Relaxed structures: R-3m Ba3Nb2O8(01-12) on Pnnm Bi2O2S(110)

2 cells of Ba3Nb2O8(01-12) on 2 of Bi2O2S(110), with [01-1-1] along [001]; the film is strained by +4.3% and −3.1% in the plane and +0.4% along its normal. The learned potential PET-MAD placed the film on the substrate, for up to three pairs of terminations. DFT then relaxed up to 6 Å on each side of the interface, with the rest of the substrate held and the rest of the film rigid, and the same atoms of each slab alone.

The interface (24 Ba, 48 Bi, 16 Nb, 112 O and 24 S atoms), relaxed in r2SCAN+rVV10:
224
Lattice="7.6712 0 0 0 12.5341 0 0 0 56" pbc="T T F"
Bi 3.686 1.405 7.422
Bi 7.522 1.405 7.422
O 1.915 2.753 7.499
O 5.75 2.753 7.499
Bi 1.888 7.724 7.711
Bi 5.724 7.724 7.711
O 3.83 8.953 7.902
O 7.666 8.953 7.902
S 1.978 12.228 8.638
S 5.813 12.228 8.638
S 0.011 5.869 8.76
S 3.847 5.869 8.76
O 3.829 2.366 9.346
O 7.665 2.366 9.346
Bi 1.893 3.642 9.46
Bi 5.729 3.642 9.46
O 1.914 8.573 9.694
O 5.75 8.573 9.694
Bi 3.821 9.74 9.972
Bi 7.657 9.74 9.972
Bi 3.815 0.638 10.908
Bi 7.65 0.638 10.908
O 1.919 1.939 11.237
O 5.755 1.939 11.237
Bi 1.913 6.81 11.362
Bi 5.748 6.81 11.362
O 3.833 8.129 11.581
O 7.669 8.129 11.581
S 0 4.781 12.334
S 3.836 4.781 12.334
S 1.918 11.048 12.334
S 5.753 11.048 12.334
O 0 1.408 13.039
O 3.836 1.408 13.039
Bi 1.918 2.656 13.349
Bi 5.753 2.656 13.349
O 1.918 7.537 13.464
O 5.753 7.537 13.464
Bi 0 8.729 13.947
Bi 3.836 8.729 13.947
Bi 0 12.172 14.403
Bi 3.836 12.172 14.403
O 1.918 0.83 14.886
O 5.753 0.83 14.886
Bi 1.918 5.71 15.002
Bi 5.753 5.71 15.002
O 0 6.959 15.311
O 3.836 6.959 15.311
S 0 3.586 16.016
S 3.836 3.586 16.016
S 1.918 9.853 16.016
S 5.753 9.853 16.016
O 0 0.213 16.72
O 3.836 0.213 16.72
Bi 1.918 1.461 17.03
Bi 5.753 1.461 17.03
O 1.918 6.342 17.145
O 5.753 6.342 17.145
Bi 0 7.534 17.628
Bi 3.836 7.534 17.628
Bi 0 10.976 18.085
Bi 3.836 10.976 18.085
O 1.918 12.168 18.567
O 5.753 12.168 18.567
Bi 1.918 4.515 18.683
Bi 5.753 4.515 18.683
O 0 5.763 18.992
O 3.836 5.763 18.992
S 0 2.39 19.697
S 3.836 2.39 19.697
S 1.918 8.658 19.697
S 5.753 8.658 19.697
O 0 11.552 20.402
O 3.836 11.552 20.402
Bi 1.918 0.266 20.711
Bi 5.753 0.266 20.711
O 1.918 5.146 20.827
O 5.753 5.146 20.827
Bi 0 6.338 21.309
Bi 3.836 6.338 21.309
Bi 0 9.781 21.766
Bi 3.836 9.781 21.766
O 1.918 10.973 22.249
O 5.753 10.973 22.249
Bi 1.918 3.32 22.364
Bi 5.753 3.32 22.364
O 0 4.568 22.674
O 3.836 4.568 22.674
S 0.004 1.169 23.293
S 3.813 1.19 23.324
S 1.928 7.363 23.389
S 5.79 7.393 23.4
O 3.869 10.395 24.138
O 7.631 10.378 24.14
Bi 1.929 11.671 24.307
Bi 5.756 11.665 24.362
O 1.91 4.027 24.473
O 5.754 4.053 24.465
Bi 3.818 5.311 24.811
Bi 7.641 5.282 24.801
Bi 7.643 8.75 25.723
Bi 3.852 8.737 25.762
O 1.926 9.842 25.841
O 5.759 9.922 26.104
Bi 1.914 2.359 26.213
Bi 5.706 2.279 26.284
O 3.767 3.605 26.349
O 0.005 3.565 26.365
S 7.5 0.173 27.125
S 2.004 6.295 27.102
S 3.906 0.246 27.185
S 5.757 6.36 27.215
O 3.634 9.355 27.905
O 0.109 9.508 27.903
Bi 2.013 10.833 27.86
Bi 6.015 10.785 28.181
O 2.043 2.969 28.302
O 5.704 3.115 28.263
Bi 7.317 4.587 28.325
Bi 3.548 4.558 28.373
Ba 2.911 7.904 29.996
O 2.011 5.278 30.143
Ba 2.951 1.288 30.169
O 2.263 10.915 30.187
O 6.961 11.313 30.484
O 6.834 4.968 30.836
Nb 0.819 10.748 31.341
Nb 0.875 4.598 31.422
O 1.127 2.762 31.801
O 4.38 2.815 31.863
O 0.937 8.958 31.886
O 4.386 9.095 31.852
O 4.242 12.372 32.049
O 4.143 6.071 32.105
Ba 6.564 1.168 32.245
Ba 6.467 7.349 32.387
O 1.116 12.034 32.627
O 1.047 5.739 32.849
Nb 4.524 10.693 32.822
Nb 4.489 4.403 32.87
O 6.196 10.775 33.586
O 6.063 4.529 33.817
Ba 2.671 7.643 33.822
Ba 2.683 1.401 33.862
O 3.227 4.152 34.196
O 3.312 10.502 34.207
O 0.114 1.434 34.622
O 0.146 7.743 34.675
O 4.934 7.598 35.038
Ba 0.713 10.728 35.012
O 4.898 1.306 35.117
Ba 0.67 4.457 35.086
Nb 6.513 1.352 35.96
Nb 6.513 7.619 35.96
O 2.207 6.048 36.636
O 2.207 12.315 36.636
O 2.173 2.877 36.655
O 2.173 9.145 36.655
Ba 4.437 4.449 36.806
Ba 4.437 10.716 36.806
O 6.684 2.897 36.984
O 6.667 6.07 36.978
O 6.684 9.164 36.984
O 6.667 12.337 36.978
Nb 2.352 1.325 37.665
Nb 2.352 7.593 37.665
O 3.979 1.336 38.502
O 3.979 7.603 38.502
Ba 0.46 4.483 38.645
Ba 0.46 10.75 38.645
O 1.07 1.297 38.991
O 1.07 7.564 38.991
O 5.586 4.473 39.324
O 5.586 10.74 39.324
Ba 6.198 1.347 39.676
Ba 6.198 7.614 39.676
O 2.671 4.532 39.832
O 2.671 10.799 39.832
Nb 4.305 4.486 40.654
Nb 4.305 10.753 40.654
O 7.67 2.914 41.329
O 7.636 6.011 41.349
O 7.67 9.181 41.329
O 7.636 12.278 41.349
Ba 2.229 1.315 41.5
Ba 2.229 7.582 41.5
O 4.46 2.937 41.672
O 4.476 6.031 41.678
O 4.46 9.203 41.672
O 4.476 12.298 41.678
Nb 0.144 4.459 42.359
Nb 0.144 10.726 42.359
O 1.747 4.562 43.231
O 1.747 10.829 43.231
Ba 5.985 1.304 43.349
Ba 5.985 7.571 43.349
O 6.545 4.391 43.697
O 6.545 10.658 43.697
O 3.469 1.681 44.128
O 3.469 7.948 44.128
Ba 4.005 4.398 44.334
Ba 4.005 10.665 44.334
O 0.676 1.375 44.367
O 0.676 7.642 44.367
Nb 2.177 1.455 45.444
Nb 2.177 7.722 45.444
O 5.639 0.056 45.827
O 5.639 6.323 45.827
Ba 0.273 4.713 45.945
Ba 0.273 10.98 45.945
O 2.636 6.027 46.136
O 2.636 12.294 46.136
O 2.416 3.09 46.35
O 2.416 9.357 46.35
O 5.815 3.149 46.704
O 5.815 9.416 46.704
Nb 6.183 1.316 47.108
Nb 6.183 7.583 47.108
O 0.309 0.963 47.202
O 0.309 7.23 47.202
Ba 4.091 4.805 47.816
Ba 4.091 11.072 47.816
O 5.27 0.691 48.564
O 5.27 6.958 48.564

The strained slab of R-3m Ba3Nb2O8(01-12) alone (24 Ba, 16 Nb and 64 O atoms), relaxed in r2SCAN+rVV10:
104
Lattice="7.6712 0 0 0 12.5341 0 0 0 32" pbc="T T F"
O 1.303 3.844 6.59
O 1.277 10.102 6.588
Ba 2.54 1.7 7.347
Ba 2.53 7.964 7.346
O 6.299 4.181 8.018
O 6.289 10.466 8.042
Nb 0.441 4.473 8.071
Nb 0.435 10.742 8.075
O 0.852 0.021 8.496
O 0.845 6.289 8.497
O 4.223 6.242 8.825
O 4.226 12.511 8.836
O 4.006 2.902 9.015
O 4.003 9.168 9.011
Ba 6.361 1.595 9.241
Ba 6.357 7.856 9.245
O 0.999 3.195 9.32
O 0.994 9.463 9.322
Nb 4.474 4.598 9.709
Nb 4.477 10.861 9.71
Ba 2.64 1.248 10.81
O 5.953 4.512 10.821
Ba 2.64 7.528 10.811
O 5.942 10.764 10.841
O 3.164 4.805 11.011
O 3.159 11.064 11.007
O 0.098 1.294 11.476
O 0.099 7.562 11.478
Ba 0.662 4.425 11.827
Ba 0.657 10.691 11.83
O 4.891 1.445 11.935
O 4.893 7.707 11.932
Nb 6.491 1.34 12.806
Nb 6.491 7.607 12.806
O 2.151 2.865 13.501
O 2.185 6.035 13.481
O 2.151 9.132 13.501
O 2.185 12.302 13.481
Ba 4.415 4.436 13.652
Ba 4.415 10.703 13.652
O 6.663 2.885 13.829
O 6.646 6.058 13.824
O 6.663 9.152 13.829
O 6.646 12.325 13.824
Nb 2.331 1.313 14.511
Nb 2.331 7.58 14.511
O 3.958 1.323 15.348
O 3.958 7.59 15.348
Ba 0.438 4.471 15.491
Ba 0.438 10.738 15.491
O 1.048 1.284 15.836
O 1.048 7.551 15.836
O 5.564 4.46 16.17
O 5.564 10.727 16.17
Ba 6.176 1.335 16.522
Ba 6.176 7.602 16.522
O 2.649 4.519 16.677
O 2.649 10.786 16.677
Nb 4.283 4.473 17.499
Nb 4.283 10.74 17.499
O 7.648 2.901 18.175
O 7.615 5.998 18.195
O 7.648 9.168 18.175
O 7.615 12.265 18.195
Ba 2.207 1.303 18.346
Ba 2.207 7.57 18.346
O 4.438 2.924 18.518
O 4.455 6.018 18.523
O 4.438 9.191 18.518
O 4.455 12.285 18.523
Nb 0.123 4.447 19.204
Nb 0.123 10.713 19.204
O 1.726 4.549 20.076
O 1.726 10.816 20.076
Ba 5.963 1.291 20.195
Ba 5.963 7.558 20.195
O 6.523 4.379 20.543
O 6.523 10.646 20.543
O 3.447 1.669 20.974
O 3.447 7.936 20.974
O 0.654 1.362 21.212
Ba 3.984 4.385 21.18
O 0.654 7.629 21.212
Ba 3.984 10.652 21.18
Nb 2.156 1.443 22.29
Nb 2.156 7.71 22.29
O 5.617 0.043 22.673
O 5.617 6.31 22.673
Ba 0.252 4.701 22.791
Ba 0.252 10.968 22.791
O 2.614 6.014 22.981
O 2.614 12.281 22.981
O 2.394 3.077 23.196
O 2.394 9.344 23.196
O 5.794 3.137 23.549
O 5.794 9.404 23.549
O 0.288 0.951 24.048
Nb 6.161 1.304 23.953
O 0.288 7.218 24.048
Nb 6.161 7.571 23.953
Ba 4.069 4.792 24.662
Ba 4.069 11.059 24.662
O 5.248 0.678 25.409
O 5.248 6.945 25.409
